Relaxed crystal structures

Sc30Ta6N35S (Cm), no spin, relaxed in r2SCAN:
{"group": "Cm", "cell": {"a": 16.484, "b": 9.504, "c": 10.987, "beta": 109.55}, "sites": [["Sc", "2a", 0, 0, 0], ["Sc", "2a", 0.3331, 0, -0.0003], ["Sc", "2a", 0.6665, 0, 0.0001], ["Sc", "2a", -0.0071, 0, 0.5101], ["Sc", "2a", 0.3331, 0, 0.4994], ["Sc", "2a", 0.6661, 0, 0.4993], ["Sc", "4b", 0, 0.3328, -0.0012], ["Sc", "4b", 0.3324, 0.3326, -0.0016], ["Sc", "4b", 0.6661, 0.3303, -0.0022], ["Sc", "4b", -0.0003, 0.3323, 0.5003], ["Sc", "4b", 0.3329, 0.3313, 0.4995], ["Sc", "4b", 0.6721, 0.3196, 0.5094], ["Sc", "4b", -0.006, 0.1776, 0.2417], ["Sc", "4b", 0.3336, 0.1673, 0.2501], ["Sc", "4b", 0.6668, 0.167, 0.2495], ["Sc", "4b", -0.0002, 0.1675, 0.7517], ["Sc", "4b", 0.3341, 0.1663, 0.7514], ["Sc", "4b", 0.6663, 0.1653, 0.7513], ["Ta", "2a", 0.1732, 0, 0.2394], ["Ta", "2a", 0.5008, 0, 0.2509], ["Ta", "2a", 0.8324, 0, 0.2494], ["Ta", "2a", 0.1667, 0, 0.7504], ["Ta", "2a", 0.4996, 0, 0.7495], ["Ta", "2a", 0.8331, 0, 0.7502], ["S", "2a", 0.0838, 0, 0.3766], ["N", "2a", 0.4196, 0, 0.3717], ["N", "2a", 0.7525, 0, 0.3715], ["N", "2a", 0.0861, 0, 0.8717], ["N", "2a", 0.4197, 0, 0.8713], ["N", "2a", 0.7521, 0, 0.8728], ["N", "2a", 0.2486, 0, 0.1244], ["N", "2a", 0.5803, 0, 0.1281], ["N", "2a", 0.9128, 0, 0.1269], ["N", "2a", 0.2476, 0, 0.6298], ["N", "2a", 0.58, 0, 0.6279], ["N", "2a", 0.9131, 0, 0.63], ["N", "4b", 0.0808, 0.3395, 0.3716], ["N", "4b", 0.4133, 0.3379, 0.3714], ["N", "4b", 0.7486, 0.338, 0.3709], ["N", "4b", 0.0808, 0.339, 0.8716], ["N", "4b", 0.4146, 0.3376, 0.8727], ["N", "4b", 0.7471, 0.3382, 0.8706], ["N", "4b", 0.2521, 0.3389, 0.1279], ["N", "4b", 0.5862, 0.3379, 0.1263], ["N", "4b", 0.9175, 0.3398, 0.1254], ["N", "4b", 0.2531, 0.3398, 0.6302], ["N", "4b", 0.5856, 0.3378, 0.6302], ["N", "4b", 0.9189, 0.3387, 0.6284]]}

Sc5TaN6 (C2/m), relaxed in PBEsol:
{"group": "C2/m", "cell": {"a": 5.43, "b": 9.4, "c": 5.427, "beta": 109.46}, "sites": [["Sc", "2a", 0, 0, 0], ["Sc", "4g", 0, 0.3319, 0], ["Sc", "4h", 0, 0.1665, 0.5], ["Ta", "2d", 0, 0.5, 0.5], ["N", "4i", 0.2577, 0, 0.7445], ["N", "8j", 0.2435, 0.3379, 0.7439]]}
